Relaxed crystal structures

Mn2Co4NiSiB2 (P4/mbm), relaxed in r2SCAN:
{"group": "P4/mbm", "cell": {"a": 8.42, "c": 2.803}, "sites": [["Mn", "4g", 0.1788, 0.6788, 0], ["Ni", "2c", 0, 0.5, 0.5], ["Co", "8j", 0.0662, 0.2146, 0.5], ["Si", "2a", 0, 0, 0], ["B", "4g", 0.3742, 0.8742, 0]]}

MnFe2Co4Ge (I4/mmm), relaxed in r2SCAN:
{"group": "I4/mmm", "cell": {"a": 4.013, "c": 11.452}, "sites": [["Mn", "2a", 0, 0, 0], ["Fe", "4e", 0, 0, 0.2513], ["Co", "8g", 0, 0.5, 0.1299], ["Ge", "2b", 0, 0, 0.5]]}
